Relaxed surfaces of IrFe3O6 (R-3)

Miller indices refer to the conventional cell with roughly a = 8.5 Å, c = 10.2 Å. A slab's termination, or an adsorbate's site, needn't be the most stable one. Unless it was free, the lattice is the bulk crystal's, which may come from another functional.

A (11-20) slab (36 Fe, 12 Ir and 72 O atoms), relaxed in r2SCAN with the first 44 atoms held:
120
Lattice="5.9675 0 0 0.6862 16.5283 0 0 0 26.8603" pbc="T T F"
O 5.382 1.298 11.132
O 5.725 9.562 11.132
O 2.731 5.088 11.444
O 3.074 13.352 11.444
Fe 1.805 6.779 11.763
Fe 2.149 15.043 11.763
Fe 4.756 5.773 11.851
Fe 5.099 14.037 11.851
O 3.831 7.464 12.17
O 4.174 15.728 12.17
O 0.836 2.99 12.481
O 1.18 11.254 12.481
Fe 2.778 3.416 12.647
Fe 3.121 11.68 12.647
O 3.726 1.744 12.967
O 0.451 6.012 13.048
O 4.069 10.008 12.967
O 0.794 14.276 13.048
O 1.159 0.032 13.134
Fe 5.743 1.399 13.145
O 1.502 8.296 13.134
Fe 6.086 9.663 13.145
O 4.285 4.593 13.392
O 4.629 12.858 13.392
Ir 3.031 0.093 13.949
Ir 0.219 4.225 13.949
Ir 3.375 8.358 13.949
Ir 0.562 12.49 13.949
O 2.12 3.857 14.506
O 2.464 12.122 14.506
O 4.904 0.155 14.764
O 5.955 2.439 14.85
Fe 0.663 7.052 14.753
O 5.247 8.419 14.764
O 6.298 10.703 14.85
Fe 1.006 15.316 14.753
O 2.68 6.707 14.931
O 3.023 14.971 14.931
Fe 3.628 5.035 15.25
Fe 3.971 13.299 15.25
O 5.57 5.461 15.416
O 5.913 13.725 15.416
O 2.575 0.987 15.728
O 2.918 9.251 15.728
O 2.622 0.685 7.203
O 2.965 8.95 7.203
Fe 4.238 1.547 7.787
Fe 1.705 2.326 7.765
Fe 4.581 9.811 7.787
Fe 2.048 10.59 7.765
O 3.441 3.212 7.908
O 3.784 11.477 7.908
O 0.99 6.938 8.21
O 1.333 15.203 8.21
Fe 2.866 7.392 8.412
Fe 3.209 15.656 8.412
O 6.016 1.745 8.47
O 6.359 10.009 8.47
O 3.97 5.851 8.657
O 4.313 14.115 8.657
O 1.21 4.064 8.906
Fe 5.886 5.54 8.948
O 1.553 12.328 8.906
Fe 6.229 13.804 8.948
O 4.06 0.314 9.251
O 4.403 8.578 9.251
Ir 0.022 0.033 9.638
Ir 3.148 4.217 9.625
Ir 0.365 8.297 9.638
Ir 3.491 12.481 9.625
O 2.251 7.96 10.238
O 2.594 16.224 10.238
Fe 0.44 2.882 10.473
O 5.016 4.252 10.492
Fe 0.783 11.146 10.473
O 5.359 12.516 10.492
O 2.465 2.557 10.631
O 6.114 6.578 10.632
O 2.808 10.822 10.631
O 6.457 14.842 10.632
Fe 3.4 0.874 11.015
Fe 3.743 9.138 11.015
Fe 1.615 2.673 16.031
Fe 1.958 10.937 16.031
Fe 4.589 1.616 16.081
Fe 4.932 9.88 16.081
O 3.691 3.348 16.406
O 4.035 11.612 16.406
O 1.05 7.124 16.824
O 1.393 15.388 16.824
Fe 2.964 7.481 16.96
Fe 3.307 15.745 16.96
O 3.802 5.713 17.244
O 4.145 13.977 17.244
O 0.299 1.808 17.285
O 0.642 10.072 17.285
O 1.316 4.139 17.364
O 1.659 12.403 17.364
O 4.196 0.362 17.573
Fe 5.863 5.474 17.581
O 4.539 8.626 17.573
Fe 6.206 13.738 17.581
Ir 3.166 3.985 18.2
Ir 3.509 12.249 18.2
Ir 0.066 0.06 18.305
Ir 0.41 8.324 18.305
O 1.999 0.031 18.71
O 2.342 8.295 18.71
O 5.018 4.102 18.885
O 5.361 12.366 18.885
Fe 0.307 2.743 18.996
O 5.928 6.675 19.044
Fe 0.65 11.007 18.996
O 6.271 14.939 19.044
Fe 3.344 1.301 19.173
Fe 3.687 9.565 19.173
O 2.217 2.819 19.487
O 2.56 11.083 19.487
O 5.16 1.349 19.721
O 5.504 9.613 19.721

A (11-20) slab (36 Fe, 12 Ir and 72 O atoms, net moment 4 μB), relaxed in r2SCAN:
120
Lattice="5.9675 0 0 0.6862 16.5283 0 0 0 27.8978" pbc="T T F"
O 3.185 13.053 7.104
Fe 4.786 13.907 7.69
Fe 2.263 14.678 7.71
O 3.978 15.553 7.946
O 1.205 11.11 8.145
O 0.988 2.794 8.228
O 0.597 14.056 8.249
Fe 3.071 11.532 8.344
O 4.174 9.958 8.54
O 3.938 1.559 8.619
Fe 2.823 3.029 8.716
O 0.656 5.784 8.807
O 1.752 16.4 8.93
Fe 5.837 1.4 8.967
O 1.484 8.42 8.973
Fe 6.115 9.755 8.969
O 4.191 4.281 9.148
O 4.606 12.709 9.191
Ir 3.008 0.042 9.649
Ir 6.117 4.167 9.589
Ir 0.581 12.451 9.564
Ir 3.353 8.484 9.653
Fe 0.724 7.045 10.23
O 2.46 12.087 10.203
O 1.991 3.867 10.326
O 4.846 0.08 10.546
O 5.251 8.447 10.466
Fe 0.974 15.299 10.514
O 5.885 2.421 10.641
O 2.736 6.766 10.639
O 6.315 10.8 10.672
O 2.996 14.949 10.676
Fe 3.583 5.036 10.92
O 5.503 5.442 11.017
Fe 3.944 13.244 10.973
O 5.936 13.716 11.025
O 2.936 9.2 11.428
O 2.555 0.963 11.455
Fe 2.009 10.93 11.791
Fe 4.556 1.628 11.891
Fe 1.61 2.645 11.86
Fe 4.97 9.862 11.871
O 3.63 3.32 12.164
O 3.993 11.561 12.174
O 1.004 7.111 12.41
O 1.334 15.397 12.495
Fe 2.949 7.489 12.612
Fe 3.3 15.805 12.644
O 3.906 5.822 12.945
O 4.254 14.084 12.924
Fe 5.94 5.538 13.019
O 0.262 1.879 13.111
O 1.323 4.188 13.131
O 0.665 10.113 13.072
O 1.662 12.436 13.128
Fe 6.255 13.784 13.116
O 4.093 0.452 13.431
O 4.435 8.697 13.398
Ir 3.187 4.194 13.949
Ir 0.382 8.308 13.914
Ir 3.53 12.458 13.949
Ir 0.025 0.081 13.984
O 2.281 7.937 14.467
O 2.625 16.219 14.5
O 5.052 4.201 14.766
O 6.112 6.509 14.787
Fe 0.805 11.133 14.782
O 5.398 12.481 14.769
O 6.395 14.804 14.826
Fe 0.434 2.851 14.879
O 2.469 2.567 14.953
O 2.807 10.833 14.974
Fe 3.425 0.9 15.286
Fe 3.76 9.112 15.254
O 5.726 9.52 15.403
O 5.37 1.278 15.488
O 2.744 5.069 15.734
O 3.068 13.356 15.724
Fe 4.764 5.743 16.037
Fe 1.818 6.76 16.006
Fe 2.09 15.055 16.027
Fe 5.051 13.987 16.107
O 3.819 7.426 16.442
O 4.124 15.717 16.47
O 0.872 2.946 16.881
O 1.124 11.201 16.873
Fe 3.116 11.672 16.925
Fe 2.791 3.352 16.978
O 4.064 9.968 17.222
O 0.745 14.116 17.226
O 3.638 1.623 17.259
O 0.489 5.967 17.257
O 1.528 8.309 17.352
Fe 6.086 9.618 17.384
O 1.81 16.47 17.432
O 4.383 4.522 17.572
Fe 5.65 1.343 17.668
O 4.6 12.83 17.695
Ir 3.366 8.347 18.249
Ir 3.707 16.433 18.245
Ir 0.257 4.222 18.309
Ir 6.48 12.466 18.334
O 2.455 12.208 18.706
O 2.183 4.108 18.75
Fe 0.538 6.989 18.931
Fe 0.946 15.161 18.929
O 5.577 16.497 18.925
O 5.308 8.517 18.968
O 5.718 2.605 19.09
Fe 3.551 5.36 19.182
O 2.436 6.83 19.279
O 2.886 14.959 19.357
O 0.496 10.861 19.649
Fe 3.989 13.385 19.554
O 5.386 5.595 19.67
O 5.856 13.807 19.752
O 3.082 9.364 19.952
Fe 4.797 10.239 20.187
Fe 2.274 11.01 20.208
O 3.876 11.864 20.793

A (10-11) slab (12 Fe, 4 Ir and 24 O atoms, net moment 0.8 μB), relaxed in r2SCAN with the first 15 atoms held:
40
Lattice="5.9325 0 0 -0.1566 5.9654 0 0 0 25.7904" pbc="T T F"
O 0.276 5.547 10.975
O 2.707 1.386 11.444
O 5.072 2.626 11.539
Fe 4.758 0.6 11.665
Ir 3.204 3.272 12.052
Fe 1.65 5.944 12.439
O 1.336 3.918 12.565
O 3.701 5.158 12.661
O 0.2 0.998 13.13
Fe -0.026 2.934 13.553
O 3.883 2.834 13.928
O 2.313 0.204 14.37
Fe 3.65 4.854 14.705
O 5.591 4.434 14.918
Ir 0.421 0.386 15.037
O 5.643 0.883 7.297
Fe 5.3 2.561 7.892
O 3.447 2.786 8.092
O 1.996 5.89 8.478
O 5.354 4.273 8.845
Fe 3.34 4.61 8.869
Ir 0.251 0.198 9.002
O 0.82 2.132 9.232
Fe 2.715 1.598 9.358
O 4.328 0.409 9.714
O 2.443 3.826 10.305
Fe 0.485 3.627 10.569
O 0.999 2.319 15.173
Fe 2.928 1.896 15.347
O 4.436 0.582 15.617
O 2.749 3.87 16.12
Fe 0.684 3.726 16.709
O 0.509 5.782 16.976
O 2.918 1.648 17.381
Fe 4.968 0.782 17.474
O 5.366 2.642 17.645
Ir 3.567 3.543 17.87
Fe 2.132 5.956 18.137
O 1.727 4.11 18.375
O 4.009 5.395 18.531

A (10-11) slab (12 Fe, 4 Ir and 24 O atoms, net moment 1 μB), relaxed in r2SCAN with the first 15 atoms held:
40
Lattice="5.9325 0 0 -0.1566 5.9654 0 0 0 25.7904" pbc="T T F"
O 0.276 5.547 10.975
O 2.707 1.386 11.444
O 5.072 2.626 11.539
Fe 4.758 0.6 11.665
Ir 3.204 3.272 12.052
Fe 1.65 5.944 12.439
O 1.336 3.918 12.565
O 3.701 5.158 12.661
O 0.2 0.998 13.13
Fe -0.026 2.934 13.553
O 3.883 2.834 13.928
O 2.313 0.204 14.37
Fe 3.65 4.854 14.705
O 5.591 4.434 14.918
Ir 0.421 0.386 15.037
O 5.64 0.884 7.297
Fe 5.297 2.562 7.885
O 3.441 2.789 8.085
O 1.999 5.884 8.467
O 5.35 4.271 8.849
Fe 3.34 4.606 8.863
Ir 0.251 0.198 9.001
O 0.823 2.132 9.229
Fe 2.714 1.588 9.34
O 4.33 0.413 9.718
O 2.445 3.833 10.309
Fe 0.485 3.627 10.555
O 0.999 2.31 15.165
Fe 2.941 1.899 15.321
O 4.439 0.6 15.643
O 2.763 3.847 16.096
Fe 0.648 3.714 16.635
O 0.484 5.822 17.012
O 2.846 1.613 17.399
Fe 4.929 0.819 17.504
O 5.32 2.668 17.594
Ir 3.497 3.518 17.929
Fe 2.114 5.9 17.95
O 1.669 4.197 18.358
O 3.843 5.447 18.51

A (21-31) slab (24 Fe, 8 Ir and 48 O atoms, net moment 2 μB), relaxed in r2SCAN with the first 30 atoms held:
80
Lattice="5.9325 0 0 -0.578 13.1788 0 0 0 26.0493" pbc="T T F"
Fe 5.172 7.475 10.993
O 0.294 5.755 11.102
O 3.148 7.092 11.061
O 2.183 3.403 11.401
O 0.601 8.786 11.467
O 1.789 0.252 11.568
O 5.609 1.711 11.762
Ir 5.252 12.903 12.016
O -0.459 10.916 12.269
O 3.36 12.375 12.463
O 4.548 3.842 12.564
O 2.967 9.224 12.631
O 4.856 6.873 12.93
Fe -0.022 5.153 13.038
O 2.001 5.535 12.97
Fe 2.916 7.244 13.22
Fe 0.916 9.758 13.249
Ir 2.68 3.65 13.367
Fe 2.445 0.057 13.514
Fe 3.867 10.722 13.485
Fe 5.383 2.148 13.695
O 0.504 0.428 13.804
O 3.359 1.766 13.764
O 1.816 11.255 14.103
O 0.812 3.459 14.169
O 1.422 8.104 14.271
O 5.241 9.564 14.465
Ir 5.463 7.577 14.718
O 5.684 5.589 14.972
O 3.571 7.049 15.165
O 4.798 1.23 7.316
O 1.987 2.864 7.353
O 4.906 4.231 7.495
Fe 0.057 2.637 7.771
O 0.102 11.437 7.858
Ir 2.908 1.212 8.042
Fe 3.09 4.234 8.031
Fe 1.761 10.901 8.289
O 2.923 12.439 8.339
Fe 4.986 12.842 8.352
O 1.724 5.493 8.649
Fe 1.276 7.354 8.604
O 1.973 9.049 8.562
O 1.039 0.971 8.838
O 5.432 7.032 9.073
Ir 5.666 5.046 9.263
O -0.111 3.063 9.646
O 3.414 1.289 9.944
O 3.818 4.554 9.871
O 4.353 9.204 10.054
O 4.684 12.169 10.194
O 1.687 10.912 10.294
Fe -0.296 10.431 10.43
Fe 1.257 1.904 10.599
Ir 2.479 9.019 10.643
Fe 2.721 12.555 10.574
Fe 2.219 5.423 10.846
Fe 4.214 2.874 10.874
O 3.238 3.852 15.268
O 4.119 11.701 15.257
O 2.241 0.169 15.676
O 5.001 1.52 15.669
Fe -0.336 12.943 15.811
Fe 2.942 2.004 16.044
Fe 0.986 4.637 16.148
Ir 2.295 11.414 16.098
Fe 3.922 5.331 16.154
Fe 2.028 7.902 16.207
Fe 5 9.853 16.346
O 3.068 9.514 16.428
O 0.164 8.294 16.555
O 0.394 11.226 16.607
O 1.415 2.906 16.799
O 2.118 6.011 16.785
O 5.235 4.387 17.244
Ir 5.513 2.419 17.314
O 0.01 0.445 17.639
O 3.638 1.856 17.895
O 2.964 11.69 17.864
Fe 4.205 0.122 18.158

A (3-1-21) slab (24 Fe, 8 Ir and 48 O atoms, net moment 0.2 μB), relaxed in r2SCAN with the first 33 atoms held:
80
Lattice="5.9675 0 0 0.5305 13.145 0 0 0 25.268" pbc="T T F"
O 3.942 0.537 10.641
O 4.904 4.601 10.691
Fe 0.32 3.305 11.126
Fe 1.65 7.404 11.082
O 3.675 8.184 11.243
O 3.914 10.849 11.168
Ir 5.844 0.37 11.287
O 2.575 5.701 11.331
O 2.337 3.036 11.407
Fe 5.931 10.581 11.449
Fe 4.601 6.482 11.493
O 1.777 0.204 11.934
O 1.347 9.285 11.883
Fe 3.285 1.559 12.254
O 5.226 2.017 12.272
O 0.295 7.098 12.547
Ir 3.219 9.609 12.634
O 6.143 12.12 12.721
O 0.681 4.056 12.996
Fe 2.622 4.513 13.014
O 4.13 5.869 13.334
O 5.091 9.933 13.385
Fe 0.507 8.637 13.819
Fe 1.837 12.736 13.775
O 3.332 0.371 13.937
O 3.571 3.036 13.861
Ir 6.031 5.702 13.981
O 2.763 11.033 14.025
Fe 5.587 2.768 14.142
O 2.524 8.369 14.1
Fe 4.788 11.814 14.186
O 1.004 1.472 14.577
O 1.965 5.536 14.627
O 0.613 9.652 7.274
O 1.033 6.502 7.608
O 5.822 12.765 7.713
Ir 4.039 12.216 7.933
Fe 2.88 6.847 7.991
O 4.251 8.182 8.056
O 3.962 5.404 8.438
Fe 0.766 11.136 8.407
Ir 6.195 8.225 8.494
O 2.045 0.18 8.609
O 3.534 2.681 8.617
O 2.748 10.867 8.588
Fe 1.729 2.087 8.723
Fe 5.889 5.385 8.746
Fe 4.549 1.139 8.895
O 1.176 3.982 9.141
O 2.052 8.135 9.285
Fe 3.655 9.366 9.533
O 5.567 9.814 9.552
O 0.166 1.761 9.81
Ir 3.092 4.25 9.9
O 5.946 6.856 10.01
O 1.003 11.825 10.323
Fe 2.934 12.301 10.36
O 5.435 7.364 14.89
Fe 3.508 6.952 15.066
O 0.516 12.35 15.245
Ir 2.814 1.811 15.375
O 5.787 4.305 15.443
O 0.889 9.361 15.754
Fe 2.834 9.774 15.775
O 4.402 11.113 15.973
O 4.729 2.082 16.136
Fe 5.987 0.669 16.521
Fe 4.191 4.01 16.476
Fe 1.539 5.14 16.46
O 3.823 8.366 16.466
O 2.411 3.357 16.618
O 3.535 5.694 16.563
O 1.948 0.659 16.83
Ir 6.218 10.975 16.781
Fe 5.687 8.03 16.855
O 0.651 6.496 17.234
O 2.2 11.024 17.219
Fe 3.557 12.354 17.282
O 5.408 12.708 17.664
O 5.757 9.635 18.003
